Relaxed point defects in InAl3P4 (P-43m)

Each is one defect in a periodic cell, named by the atoms that it adds and removes. Nearby atoms may have rearranged, and its site needn't be the most stable one. Unless it was free, the lattice is the bulk crystal's, which may come from another functional.

One P vacancy (Al18In6P23, charge +3), relaxed in r2SCAN:
47
Lattice="-5.5803 -5.5803 5.5803 -5.5803 5.5803 5.5803 -5.5803 0 -11.1606" pbc="T T T"
P -7.048 -1.461 -9.657
P -7.072 1.411 -6.994
Al -8.048 -2.466 -5.929
In -5.54 0.019 -5.541
Al -8.396 2.77 -5.545
P -7.041 -1.474 -4.108
P -9.704 1.443 -4.126
Al -8.372 0.021 -2.801
Al -2.793 -0.019 -2.792
Al -11.121 2.77 -2.818
Al -5.55 2.752 -2.766
Al -11.519 -2.463 -2.468
P -7.039 -4.104 -1.473
P -15.233 -1.461 -1.469
P -9.679 -1.483 -1.479
P -4.124 -1.459 -1.461
P -12.573 1.417 -1.489
P -7.037 1.443 -1.458
P -9.728 4.081 -1.409
Al -8.379 -2.816 0.024
In -11.105 0.021 0.026
In -5.592 -0.023 -0.015
Al -8.335 2.755 0.036
P -12.56 -1.499 1.418
P -7.049 -1.459 1.439
P -4.153 1.46 1.429
P -9.686 -4.134 1.476
P -9.67 1.435 1.469
P -7.025 4.137 1.458
Al -5.591 -2.784 2.744
Al -2.836 0.044 2.747
Al -8.347 -0.015 2.802
Al -11.114 2.766 2.771
Al -5.589 2.777 2.771
Al -13.615 -0.346 3.112
P -7.049 -4.073 4.116
P -9.704 -1.452 4.114
P -4.168 -1.42 4.087
P -7.029 1.462 4.128
In -5.83 5.337 5.328
Al -8.423 -2.79 5.582
In -11.14 -0.012 5.584
In -5.581 0.034 5.581
Al -8.383 2.782 5.56
P -7.082 -1.412 6.996
P -9.725 1.481 7.015
Al -8.415 0.052 8.331

One P vacancy (Al18In6P23, charge -3), loosely relaxed in r2SCAN:
47
Lattice="-5.5803 -5.5803 5.5803 -5.5803 5.5803 5.5803 -5.5803 0 -11.1606" pbc="T T T"
P -6.889 -1.311 -9.813
P -7.13 1.437 -6.996
Al -8.498 -2.903 -5.758
In -5.614 -0.053 -5.621
Al -8.435 2.822 -5.615
In -10.195 -4.641 -4.638
P -7.118 -1.544 -4.197
P -9.718 1.449 -4.144
Al -11.348 -2.922 -2.941
Al -11.192 2.827 -2.865
Al -5.629 -2.813 -2.814
Al -8.411 -0.061 -2.839
Al -5.548 2.72 -2.82
Al -2.697 0.032 -2.715
P -9.778 -1.562 -1.571
P -12.573 1.447 -1.557
P -7.113 -4.189 -1.538
P -4.119 -1.478 -1.473
P -7.051 1.4 -1.475
P -9.696 4.01 -1.405
P -15.38 -1.287 -1.281
Al -8.416 -2.829 -0.068
In -11.2 -0.062 -0.072
In -5.556 -0.009 0.012
Al -8.365 2.731 0.04
P -9.679 -4.199 1.434
P -12.563 -1.565 1.442
P -7.078 -1.474 1.412
P -4.118 1.498 1.445
P -9.74 1.395 1.454
P -7.016 4.106 1.475
Al -14.058 -0.159 2.672
Al -2.743 -0.018 2.7
Al -5.663 -2.823 2.824
Al -8.379 -0.014 2.793
Al -5.51 2.871 2.883
P -4.147 -1.398 3.998
P -9.721 -1.478 4.112
P -7.04 1.471 4.122
P -6.901 -4.215 4.265
Al -8.324 -2.823 5.519
In -11.184 0.013 5.554
In -5.588 -0.037 5.566
Al -8.305 2.854 5.643
P -7.155 -1.391 7.017
P -9.747 1.483 7.031
Al -8.463 -0.004 8.412

One P vacancy (Al18In6P23, charge +1), loosely relaxed in r2SCAN:
47
Lattice="-5.5803 -5.5803 5.5803 -5.5803 5.5803 5.5803 -5.5803 0 -11.1606" pbc="T T T"
P -6.951 -1.358 -9.742
P -7.069 1.406 -7.009
Al -8.297 -2.722 -5.761
In -5.57 -0.019 -5.553
Al -8.411 2.795 -5.599
In -10.798 -5.238 -5.233
P -7.083 -1.513 -4.138
P -9.716 1.445 -4.134
Al -8.389 -0.009 -2.815
Al -11.181 2.802 -2.839
Al -5.576 2.758 -2.784
Al -11.358 -2.708 -2.704
Al -2.731 -0.016 -2.725
P -7.08 -4.15 -1.511
P -9.708 -1.523 -1.514
P -4.139 -1.464 -1.464
P -12.611 1.419 -1.508
P -7.043 1.422 -1.465
P -9.737 4.093 -1.454
P -15.315 -1.363 -1.37
Al -8.39 -2.837 -0.007
In -11.148 -0.017 -0.036
In -5.576 -0.008 0.019
Al -8.344 2.776 -0.002
P -12.594 -1.494 1.409
P -7.059 -1.486 1.432
P -9.702 1.434 1.429
P -9.682 -4.163 1.486
P -4.145 1.482 1.484
P -7.03 4.136 1.45
Al -5.62 -2.83 2.775
Al -13.897 -0.151 2.825
Al -8.368 -0.019 2.777
Al -2.794 -0.015 2.751
Al -11.156 2.761 2.771
Al -5.588 2.844 2.839
P -9.704 -1.474 4.105
P -4.169 -1.46 4.086
P -7.046 1.457 4.111
P -6.942 -4.163 4.223
Al -8.384 -2.826 5.554
In -11.149 -0.011 5.558
In -5.592 0.014 5.563
Al -8.322 2.844 5.565
P -7.078 -1.444 6.994
P -9.699 1.487 6.998
Al -8.429 -0.008 8.351

One P vacancy (Al18In6P23, charge -1), loosely relaxed in r2SCAN:
47
Lattice="-5.5803 -5.5803 5.5803 -5.5803 5.5803 5.5803 -5.5803 0 -11.1606" pbc="T T T"
P -7.043 -1.409 -9.676
Al -8.446 -0.131 -8.247
P -7.164 1.423 -6.987
P -9.691 -1.672 -6.836
In -5.551 -0.014 -5.666
Al -8.431 2.837 -5.568
In -11.178 -0.067 -5.549
Al -8.235 -3.178 -5.328
In -11.116 -5.053 -5.019
P -6.973 -1.486 -4.168
P -9.718 1.436 -4.125
Al -11.393 -3.004 -2.978
Al -8.362 -0.065 -2.857
Al -2.747 0.004 -2.768
Al -11.133 2.842 -2.816
Al -5.563 2.757 -2.836
Al -14.014 0.034 -2.715
P -9.719 -1.667 -1.677
P -9.608 4.295 -1.669
P -6.982 -4.118 -1.521
P -12.52 1.434 -1.492
P -7.039 1.421 -1.5
P -4.091 -1.444 -1.443
P -15.396 -1.245 -1.234
In -11.066 -0.122 -0.156
Al -8.353 -2.829 -0.073
Al -8.358 2.864 -0.116
In -5.576 0.02 0.025
P -9.685 1.457 1.343
P -9.668 -4.156 1.423
P -12.534 -1.484 1.378
P -7.045 -1.475 1.438
P -7.03 4.126 1.443
P -4.154 1.452 1.565
Al -13.812 0.271 2.376
Al -8.366 0.02 2.745
Al -11.095 2.805 2.765
Al -5.616 -2.814 2.854
Al -5.581 2.885 2.904
P -9.723 -1.454 4.089
P -7.033 1.441 4.146
P -7.047 -4.137 4.201
Al -8.436 -2.796 5.588
In -11.157 0.007 5.564
Al -8.342 2.809 5.612
P -9.729 1.484 7.046
P -7.173 -1.422 7.056

One P vacancy (Al18In6P23, charge +2, atomic moments summing to 0.3 μB), relaxed in r2SCAN:
47
Lattice="-5.5803 -5.5803 5.5803 -5.5803 5.5803 5.5803 -5.5803 0 -11.1606" pbc="T T T"
P -7.012 -1.422 -9.7
P -7.076 1.403 -7
Al -8.149 -2.567 -5.869
Al -8.407 2.781 -5.577
In -11.077 -5.499 -5.499
In -5.55 0.003 -5.547
P -7.056 -1.489 -4.121
P -9.713 1.446 -4.131
Al -8.383 0.006 -2.811
Al -2.755 -0.026 -2.753
Al -5.558 2.75 -2.774
Al -11.156 2.787 -2.829
Al -11.457 -2.571 -2.575
P -7.057 -4.125 -1.487
P -9.694 -1.503 -1.497
P -4.135 -1.463 -1.466
P -12.589 1.412 -1.504
P -7.039 1.429 -1.465
P -15.278 -1.422 -1.428
P -9.734 4.079 -1.426
Al -8.388 -2.828 0.01
In -11.125 0.002 -0.004
In -5.58 -0.014 0.003
Al -8.335 2.761 0.017
P -12.57 -1.508 1.408
P -7.055 -1.47 1.43
P -9.684 1.434 1.449
P -9.68 -4.155 1.484
P -4.148 1.477 1.459
P -7.028 4.136 1.45
Al -2.817 0.011 2.744
Al -5.615 -2.806 2.758
Al -8.359 -0.021 2.79
Al -11.134 2.76 2.77
Al -5.597 2.813 2.807
Al -13.729 -0.274 2.991
P -9.709 -1.461 4.111
P -4.175 -1.436 4.08
P -7.043 1.459 4.117
P -7.004 -4.119 4.163
Al -8.404 -2.806 5.562
In -11.143 -0.01 5.575
In -5.589 0.026 5.57
Al -8.355 2.815 5.556
P -7.088 -1.421 6.991
P -9.713 1.489 7.01
Al -8.43 0.019 8.341

One P vacancy (Al18In6P23, charge -2, atomic moments summing to 0.4 μB), loosely relaxed in r2SCAN:
47
Lattice="-5.5803 -5.5803 5.5803 -5.5803 5.5803 5.5803 -5.5803 0 -11.1606" pbc="T T T"
P -6.898 -1.305 -9.753
P -7.141 1.435 -6.971
Al -8.441 -2.994 -5.644
In -5.605 -0.04 -5.603
Al -8.44 2.819 -5.59
In -10.568 -4.787 -4.82
P -7.094 -1.55 -4.184
P -9.721 1.44 -4.126
Al -11.376 -2.948 -2.933
Al -8.404 -0.072 -2.837
Al -5.565 2.73 -2.818
Al -11.172 2.822 -2.838
Al -2.688 0.014 -2.715
P -9.768 -1.598 -1.591
P -7.077 -4.17 -1.541
P -4.11 -1.469 -1.468
P -12.571 1.439 -1.536
P -7.051 1.396 -1.478
P -9.682 4.11 -1.478
P -15.363 -1.283 -1.284
Al -8.404 -2.839 -0.065
In -11.16 -0.072 -0.096
In -5.559 -0.005 0.017
Al -8.36 2.777 -0.012
P -12.562 -1.528 1.419
P -7.076 -1.478 1.413
P -9.72 1.417 1.411
P -9.667 -4.189 1.459
P -4.129 1.478 1.484
P -7.011 4.115 1.458
Al -13.995 -0.045 2.603
Al -5.636 -2.811 2.804
Al -8.375 -0.002 2.772
Al -2.78 -0.039 2.778
Al -11.171 2.772 2.76
Al -5.528 2.873 2.882
P -9.714 -1.478 4.094
P -4.138 -1.485 4.101
P -7.029 1.459 4.119
P -6.91 -4.167 4.262
In -11.162 0.008 5.548
Al -8.36 -2.809 5.553
In -5.589 -0.035 5.582
Al -8.282 2.863 5.615
P -7.148 -1.399 7.028
P -9.719 1.504 7.008
Al -8.453 0.011 8.397

One Al vacancy (Al17In6P24, charge -3), relaxed in r2SCAN:
47
Lattice="-5.5803 -5.5803 5.5803 -5.5803 5.5803 5.5803 -5.5803 0 -11.1606" pbc="T T T"
P -7.043 -1.424 -9.684
Al -8.364 0.027 -8.267
P -7.021 1.516 -7.115
P -9.707 -1.487 -6.99
In -5.659 0.055 -5.662
Al -8.36 2.698 -5.636
In -11.075 -5.524 -5.505
Al -8.381 -2.883 -5.524
In -11.214 -0.078 -5.493
P -12.612 -1.514 -4.054
P -7.023 -1.449 -4.129
P -9.709 1.442 -4.107
P -9.722 -4.062 -4.044
Al -5.594 -2.783 -2.798
Al -2.79 0.026 -2.79
Al -11.161 2.782 -2.791
Al -8.392 -0.038 -2.733
P -7.038 -4.128 -1.46
P -9.702 -1.518 -1.53
P -4.122 -1.449 -1.451
P -12.611 1.441 -1.473
P -7.019 1.489 -1.472
P -9.694 4.153 -1.48
Al -8.391 -2.711 -0.05
In -11.101 -0.079 -0.095
In -5.594 0.015 0.009
Al -8.387 2.807 -0.019
P -9.688 -4.128 1.415
P -12.611 -1.484 1.406
P -9.72 1.462 1.443
P -7.031 -1.455 1.484
P -4.123 1.45 1.46
P -7.036 4.134 1.451
Al -11.15 -2.782 2.737
Al -13.956 0.028 2.684
Al -5.592 -2.785 2.843
Al -8.37 0.03 2.791
Al -5.567 2.796 2.797
P -9.707 -1.458 4.097
P -7.02 1.464 4.137
P -4.135 4.129 4.125
P -7.053 -4.129 4.167
Al -8.348 -2.712 5.633
In -11.145 0.015 5.566
Al -8.353 2.806 5.601
P -9.723 1.486 7.052
Al -8.345 -0.039 8.311

One Al vacancy (Al17In6P24, charge -2, atomic moments summing to 0.5 μB), relaxed in r2SCAN:
47
Lattice="-5.5803 -5.5803 5.5803 -5.5803 5.5803 5.5803 -5.5803 0 -11.1606" pbc="T T T"
P -7.045 -1.424 -9.684
Al -8.378 0.049 -8.318
P -7.079 1.563 -7.089
P -9.698 -1.461 -7.011
In -5.618 0.096 -5.68
Al -8.336 -2.829 -5.574
Al -8.403 2.753 -5.587
In -11.123 -5.483 -5.486
In -11.219 -0.109 -5.485
P -6.985 -1.427 -4.169
P -9.66 -4.019 -4.069
P -12.663 -1.559 -4.052
P -9.731 1.424 -4.107
Al -8.37 -0.047 -2.781
Al -2.788 0.018 -2.79
Al -11.16 2.794 -2.79
P -6.997 -4.122 -1.457
P -9.647 -1.56 -1.528
P -4.117 -1.457 -1.461
P -12.594 1.425 -1.477
P -7.036 1.462 -1.468
P -9.691 4.154 -1.477
In -11.105 -0.108 -0.104
Al -8.346 -2.758 -0.019
In -5.589 0.004 -0.004
Al -8.379 2.802 -0.017
P -9.691 -4.118 1.436
P -12.62 -1.458 1.428
P -9.708 1.431 1.419
P -7.019 -1.452 1.475
P -4.162 1.461 1.459
P -7.039 4.127 1.458
Al -13.94 0.048 2.738
Al -11.169 -2.789 2.755
Al -5.573 -2.787 2.824
Al -8.371 0.01 2.79
Al -11.15 2.795 2.756
Al -5.592 2.796 2.825
P -7.051 -4.114 4.145
P -9.72 -1.457 4.103
P -7.034 1.434 4.16
P -4.172 4.153 4.167
Al -8.39 -2.752 5.604
In -11.145 0.004 5.58
Al -8.36 2.803 5.599
P -9.705 1.464 7.049
Al -8.368 -0.049 8.351

One In vacancy (Al18In5P24, charge -3), loosely relaxed in r2SCAN:
47
Lattice="-5.5803 -5.5803 5.5803 -5.5803 5.5803 5.5803 -5.5803 0 -11.1606" pbc="T T T"
Al -8.291 -0.071 -8.442
P -9.688 -1.462 -7.05
P -7.045 1.461 -7.047
Al -8.445 2.847 -5.663
In -5.592 0.004 -5.598
Al -8.45 -2.865 -5.534
P -9.843 -4.255 -4.262
P -12.465 4.258 -4.268
P -7.044 -1.463 -4.13
P -9.708 1.463 -4.129
Al -11.115 -2.866 -2.872
Al -11.237 2.845 -2.861
Al -5.576 -2.773 -2.777
Al -8.377 0.006 -2.8
Al -2.704 0.067 -2.715
P -7.041 -4.132 -1.463
P -9.709 -1.466 -1.47
P -4.095 -1.456 -1.453
P -12.632 1.461 -1.468
P -9.707 4.125 -1.474
P -7.027 1.455 -1.449
Al -8.368 -2.783 -0.001
In -11.184 0 -0.027
In -5.546 -0.002 0.018
Al -8.369 2.816 -0.002
P -12.636 -1.452 1.445
P -9.709 1.455 1.448
P -9.696 -4.132 1.461
P -7.024 -1.461 1.464
P -4.103 1.461 1.464
P -7.027 4.126 1.468
Al -14.03 0.067 2.71
Al -11.162 -2.774 2.773
Al -8.358 0.005 2.796
Al -5.62 -2.866 2.865
Al -5.497 2.846 2.855
P -9.689 -1.469 4.124
P -7.028 1.464 4.123
P -6.89 -4.256 4.258
P -4.27 4.259 4.265
Al -8.282 -2.866 5.53
In -11.142 0.002 5.589
In -5.577 -0.022 5.575
Al -8.29 2.846 5.658
P -7.044 -1.459 7.044
P -9.692 1.46 7.041
Al -8.443 -0.072 8.436

One In vacancy (Al18In5P24, charge -2, atomic moments summing to 0.5 μB), relaxed in r2SCAN:
47
Lattice="-5.5803 -5.5803 5.5803 -5.5803 5.5803 5.5803 -5.5803 0 -11.1606" pbc="T T T"
P -6.956 -1.31 -9.783
P -7.065 1.476 -7.043
Al -8.448 -2.882 -5.558
In -5.607 0 -5.607
Al -8.428 2.874 -5.635
P -9.804 -4.277 -4.219
P -12.608 -1.473 -4.127
P -7.058 -1.479 -4.149
P -9.709 1.486 -4.137
Al -11.128 -2.878 -2.864
Al -11.201 2.866 -2.851
Al -5.589 -2.783 -2.782
Al -13.975 -0.042 -2.763
Al -8.381 0.001 -2.816
Al -2.738 0.046 -2.753
P -9.711 -1.473 -1.482
P -4.11 -1.451 -1.471
P -7.033 1.448 -1.462
P -12.612 1.473 -1.484
P -9.697 4.125 -1.465
P -7.028 -4.141 -1.447
P -15.37 -1.3 -1.367
Al -8.368 -2.787 -0.002
In -11.174 -0.002 -0.026
In -5.56 -0.005 0.019
Al -8.367 2.798 -0.002
P -9.705 -4.141 1.446
P -7.021 -1.476 1.477
P -12.626 -1.447 1.463
P -9.704 1.449 1.459
P -4.126 1.474 1.476
P -7.037 4.126 1.46
Al -13.994 0.047 2.749
Al -11.15 -2.783 2.775
Al -8.351 0.002 2.806
Al -2.767 -0.03 2.761
Al -5.523 2.876 2.848
Al -5.606 -2.885 2.861
P -9.675 -1.481 4.135
P -4.125 -1.476 4.12
P -7.021 1.487 4.127
P -6.934 -4.28 4.225
Al -8.29 -2.878 5.551
In -11.123 -0.004 5.599
In -5.577 -0.01 5.576
Al -8.307 2.868 5.62
P -9.667 1.473 7.035

One interstitial P atom (Al18In6P25, charge +1), relaxed in r2SCAN:
49
Lattice="-5.5803 -5.5803 5.5803 -5.5803 5.5803 5.5803 -5.5803 0 -11.1606" pbc="T T T"
P -7.016 -1.442 -9.703
P -7.015 1.439 -7.128
Al -8.417 2.656 -5.689
Al -8.38 -2.578 -5.65
In -5.542 0.119 -5.595
In -11.1 -5.536 -5.503
P -9.794 -3.747 -4.146
P -7.019 -1.315 -4.142
P -9.75 1.461 -4.131
Al -5.512 -2.573 -2.781
Al -8.393 0.058 -2.773
Al -11.262 2.702 -2.784
Al -11.261 -2.577 -2.707
Al -2.674 0.044 -2.749
Al -5.478 2.645 -2.742
P -7.019 -3.755 -1.377
P -15.289 -1.423 -1.43
P -9.774 -1.301 -1.39
P -4.056 -1.325 -1.423
P -12.746 1.475 -1.429
P -7.042 1.461 -1.407
P -9.853 3.911 -1.307
In -5.569 0.037 0.049
Al -8.465 -2.592 0.09
In -11.307 0.114 0.123
Al -8.373 2.715 0.11
P -12.433 -1.862 1.275
P -7.027 4.151 1.448
P -9.589 -4.147 1.466
P -7.048 -1.368 1.513
P -4.121 1.524 1.455
P -9.758 1.48 1.559
P -13.458 1.188 2.288
Al -2.786 0.038 2.707
Al -5.586 -2.728 2.791
Al -13.912 -0.961 2.753
Al -8.39 0.048 2.844
Al -5.58 2.832 2.799
P -4.143 -1.334 4.048
P -9.734 -1.434 4.116
P -7.056 1.519 4.124
P -6.969 -4.06 4.188
In -11.229 0.04 5.513
In -5.621 0.038 5.549
Al -8.384 -2.734 5.59
Al -8.372 2.842 5.573
P -7.103 -1.349 7.027
P -9.774 1.513 6.984
Al -8.468 0.058 8.349

One interstitial P atom (Al18In6P25, charge +3), relaxed in r2SCAN:
49
Lattice="-5.5803 -5.5803 5.5803 -5.5803 5.5803 5.5803 -5.5803 0 -11.1606" pbc="T T T"
P -7.044 -1.448 -9.686
P -7.097 1.424 -7.022
Al -8.379 -2.783 -5.738
In -5.499 0.083 -5.658
Al -8.4 2.79 -5.592
P -9.738 1.48 -4.154
P -9.689 -4.119 -4.106
P -7.053 -1.465 -4.109
Al -11.332 -2.789 -2.797
P -8.365 -2.795 -2.793
Al -2.769 -0.005 -2.761
Al -8.373 0.168 -2.791
Al -11.175 2.793 -2.814
Al -5.573 2.794 -2.767
P -7.057 -4.117 -1.473
P -9.688 -1.47 -1.476
P -12.608 1.434 -1.504
P -4.091 -1.437 -1.42
P -7.008 1.478 -1.427
P -9.725 4.064 -1.433
In -5.569 -0.002 0.012
Al -8.343 2.789 0.013
In -11.235 0.076 0.066
Al -8.369 -2.781 0.16
P -12.594 -1.51 1.427
P -9.652 1.422 1.439
P -9.715 -4.143 1.507
P -7.011 -1.433 1.485
P -4.135 1.465 1.452
P -7.055 4.132 1.468
Al -5.585 -2.801 2.791
Al -13.954 -0.165 2.789
Al -8.34 -0.001 2.819
Al -2.825 -0.001 2.76
Al -10.995 2.793 2.795
Al -5.585 2.782 2.79
P -7.036 -4.108 4.131
P -9.698 -1.451 4.105
P -4.152 -1.438 4.092
P -7.032 1.465 4.131
In -5.666 5.492 5.492
Al -8.393 -2.801 5.578
In -5.591 -0.002 5.563
Al -8.353 2.78 5.586
In -11.072 -0.088 5.666
P -7.072 -1.431 6.998
P -9.709 1.472 7.036
Al -8.395 -0.007 8.345
P -9.691 -1.455 9.691

One interstitial P atom (Al18In6P25, charge -1), loosely relaxed in r2SCAN:
49
Lattice="-5.5803 -5.5803 5.5803 -5.5803 5.5803 5.5803 -5.5803 0 -11.1606" pbc="T T T"
P -7.084 1.443 -7.141
Al -8.375 -2.748 -5.598
In -11.125 0.058 -5.601
In -5.624 0.103 -5.568
Al -8.34 2.847 -5.634
P -9.674 1.537 -4.156
P -9.829 -3.923 -4.114
P -7.044 -1.407 -4.147
Al -11.151 2.884 -2.862
Al -11.259 -2.655 -2.78
Al -5.63 -2.744 -2.791
Al -2.712 -0.056 -2.761
Al -8.368 0.052 -2.835
Al -5.423 2.599 -2.593
P -12.624 1.582 -1.564
P -9.705 -1.367 -1.501
P -4.138 -1.449 -1.46
P -7.077 -4.009 -1.379
P -7.076 1.434 -1.381
P -9.755 4.17 -1.412
In -11.197 0.102 -0.064
In -16.643 0.028 -0.025
In -5.606 -0.03 0.024
Al -8.432 2.809 0.013
Al -8.456 -2.706 0.059
P -11.87 -2.228 1.069
P -13.413 -0.646 1.054
P -4.126 1.45 1.413
P -7.037 4.093 1.426
P -9.593 -4.22 1.509
P -7.08 -1.418 1.501
P -9.767 1.474 1.482
Al -2.776 -0.014 2.701
Al -5.586 2.784 2.724
Al -5.609 -2.757 2.797
Al -8.409 0.03 2.807
Al -14.166 0.263 2.962
P -7.019 -4.112 4.136
P -4.123 -1.418 4.086
P -7.041 1.476 4.096
P -9.697 -1.425 4.183
Al -8.371 2.803 5.548
Al -8.348 -2.763 5.595
In -11.208 0.034 5.584
P -7.017 4.162 6.936
P -7.071 -1.344 7.004
P -9.746 1.516 7.009
Al -8.405 0.079 8.339
P -9.729 -1.455 9.585

One interstitial P atom (Al18In6P25, charge -3), relaxed in r2SCAN:
49
Lattice="-5.5803 -5.5803 5.5803 -5.5803 5.5803 5.5803 -5.5803 0 -11.1606" pbc="T T T"
Al -8.366 -0.004 -8.326
P -9.684 -1.502 -6.991
P -7.126 1.531 -6.96
In -5.602 -0.017 -5.653
Al -8.363 -3.054 -5.588
Al -8.367 3.102 -5.582
In -11.133 -0.015 -5.516
P -7.052 -1.499 -4.176
P -9.61 1.534 -4.209
P -12.71 -1.33 -4.006
P -9.939 -3.879 -3.932
Al -11.005 2.976 -2.966
Al -5.575 -2.773 -2.817
Al -8.375 -0.004 -2.841
Al -2.728 -0.046 -2.787
Al -11.307 -2.624 -2.632
Al -5.427 2.604 -2.648
Al -13.993 0.061 -2.48
P -12.368 1.726 -1.669
P -9.601 4.255 -1.579
P -7.03 -4.128 -1.523
P -4.084 -1.502 -1.465
P -9.717 -1.369 -1.394
P -7.02 1.353 -1.417
Al -8.42 2.795 -0.107
Al -8.391 -2.819 -0.045
In -5.578 -0.116 0
In -16.629 0.049 -0.036
P -13.932 -0.021 -0.018
In -11.269 0.05 0.015
P -9.645 -4.227 1.444
P -1.444 -1.358 1.378
P -4.146 1.361 1.421
P -9.711 1.471 1.434
P -7.081 4.073 1.369
P -7.077 -1.501 1.46
P -12.339 -1.662 1.681
Al -13.896 0.055 2.474
Al -5.744 2.607 2.654
Al -5.588 -2.772 2.814
Al -8.436 -0.049 2.784
P -4.402 3.915 3.904
P -7.034 -4.104 4.14
P -7.103 1.351 4.137
P -9.661 -1.513 4.208
In -11.159 0.012 5.578
Al -8.352 2.762 5.624
Al -8.322 -2.784 5.686
P -9.71 1.451 7.104

One interstitial P atom (Al18In6P25, charge +2, atomic moments summing to 0.5 μB), loosely relaxed in r2SCAN:
49
Lattice="-5.5803 -5.5803 5.5803 -5.5803 5.5803 5.5803 -5.5803 0 -11.1606" pbc="T T T"
P -7.023 -1.44 -9.697
P -6.997 1.442 -7.149
Al -8.334 -2.556 -5.674
Al -8.398 2.67 -5.715
In -5.514 0.13 -5.621
In -11.108 -5.553 -5.504
P -9.787 -3.715 -4.16
P -6.997 -1.317 -4.165
P -9.721 1.49 -4.138
Al -5.486 -2.55 -2.828
Al -8.361 0.078 -2.801
Al -11.285 2.681 -2.798
Al -5.451 2.655 -2.763
Al -8.33 4.376 -2.836
Al -11.285 -2.535 -2.713
Al -2.667 0.047 -2.737
P -7.002 -3.718 -1.383
P -15.294 -1.421 -1.434
P -9.739 -1.294 -1.424
P -4.065 -1.325 -1.422
P -12.761 1.458 -1.432
P -7.033 1.49 -1.431
P -9.893 3.841 -1.273
In -11.226 0.14 0.036
In -5.564 0.059 0.041
Al -8.455 -2.548 0.116
Al -8.363 2.696 0.128
P -12.365 -1.821 1.206
P -9.559 -4.148 1.448
P -7.033 4.159 1.444
P -7.035 -1.339 1.525
P -4.126 1.533 1.467
P -9.76 1.463 1.567
P -13.78 1.048 2.613
Al -2.794 0.041 2.71
Al -5.592 -2.729 2.799
Al -5.59 2.838 2.801
Al -8.389 0.05 2.868
P -9.732 -1.438 4.122
P -4.148 -1.336 4.061
P -7.06 1.53 4.128
P -6.969 -4.053 4.208
In -11.227 0.029 5.513
In -5.61 0.062 5.548
Al -8.388 -2.732 5.603
Al -8.377 2.843 5.576
P -7.108 -1.32 7.017
P -9.791 1.523 6.977
Al -8.495 0.061 8.342

One interstitial P atom (Al18In6P25, charge +4, atomic moments summing to 0.5 μB), relaxed in r2SCAN:
49
Lattice="-5.5803 -5.5803 5.5803 -5.5803 5.5803 5.5803 -5.5803 0 -11.1606" pbc="T T T"
P -7.045 -1.443 -9.677
P -7.11 1.418 -7.013
Al -8.376 -2.785 -5.765
In -5.467 0.111 -5.693
Al -8.414 2.789 -5.592
P -9.743 1.476 -4.157
P -9.658 -4.086 -4.072
P -7.08 -1.503 -4.077
Al -11.363 -2.789 -2.797
P -8.368 -2.791 -2.793
Al -2.766 -0.005 -2.757
Al -8.374 0.19 -2.789
Al -11.171 2.791 -2.823
Al -5.577 2.792 -2.758
P -7.087 -4.085 -1.506
P -9.664 -1.507 -1.505
P -12.601 1.425 -1.518
P -4.084 -1.433 -1.416
P -7.002 1.475 -1.422
P -9.726 4.049 -1.428
In -5.566 -0.005 0.015
Al -8.329 2.789 0.014
In -11.269 0.107 0.101
Al -8.372 -2.785 0.185
P -12.596 -1.524 1.424
P -9.638 1.417 1.432
P -9.725 -4.155 1.522
P -7.011 -1.431 1.485
P -4.138 1.466 1.452
P -7.052 4.139 1.469
Al -5.585 -2.794 2.79
Al -13.953 -0.183 2.791
Al -8.332 0.002 2.821
Al -2.834 0.001 2.758
Al -10.962 2.791 2.796
Al -5.583 2.778 2.79
P -7.042 -4.09 4.129
P -9.697 -1.447 4.094
P -4.153 -1.436 4.091
P -7.028 1.466 4.129
In -5.712 5.461 5.452
Al -8.401 -2.798 5.582
In -5.594 -0.004 5.56
Al -8.344 2.782 5.58
In -11.026 -0.118 5.704
P -7.079 -1.429 6.993
P -9.703 1.491 7.036
Al -8.398 -0.005 8.339
P -9.689 -1.447 9.689

One interstitial P atom (Al18In6P25, charge -2, atomic moments summing to 0.5 μB), loosely relaxed in r2SCAN:
49
Lattice="-5.5803 -5.5803 5.5803 -5.5803 5.5803 5.5803 -5.5803 0 -11.1606" pbc="T T T"
Al -8.382 -0.004 -8.312
P -9.699 -1.501 -6.988
P -7.119 1.52 -6.965
In -11.124 -5.548 -5.597
Al -8.365 -3.017 -5.59
In -5.593 -0.01 -5.646
Al -8.365 3.062 -5.585
In -11.143 -0.007 -5.524
P -7.039 -1.498 -4.18
P -9.615 1.523 -4.205
P -9.914 -3.916 -3.962
P -12.705 -1.337 -4.019
Al -8.359 -0.004 -2.853
Al -10.992 2.943 -2.93
Al -5.566 -2.769 -2.814
Al -2.741 -0.041 -2.788
Al -11.315 -2.656 -2.666
Al -5.408 2.633 -2.674
Al -14 0.051 -2.519
P -12.393 1.686 -1.642
P -9.602 4.249 -1.568
P -7.015 -4.131 -1.526
P -4.088 -1.489 -1.455
P -9.702 -1.407 -1.439
P -7.018 1.382 -1.445
Al -8.371 -2.823 -0.051
Al -8.403 2.803 -0.104
In -5.578 -0.08 0
P -13.93 -0.036 -0.028
In -11.197 0.035 0.001
P -9.64 -4.214 1.434
P -1.462 -1.397 1.427
P -9.694 1.478 1.434
P -7.08 4.083 1.379
P -7.072 -1.488 1.451
P -4.148 1.388 1.45
P -12.355 -1.637 1.644
Al -13.89 0.049 2.508
Al -5.762 2.635 2.683
Al -5.598 -2.77 2.812
Al -8.425 -0.045 2.784
P -4.386 3.943 3.939
P -7.051 -4.1 4.144
P -7.11 1.363 4.146
P -9.662 -1.5 4.202
In -11.16 0.008 5.579
Al -8.372 2.759 5.629
Al -8.339 -2.777 5.684
P -9.724 1.449 7.106
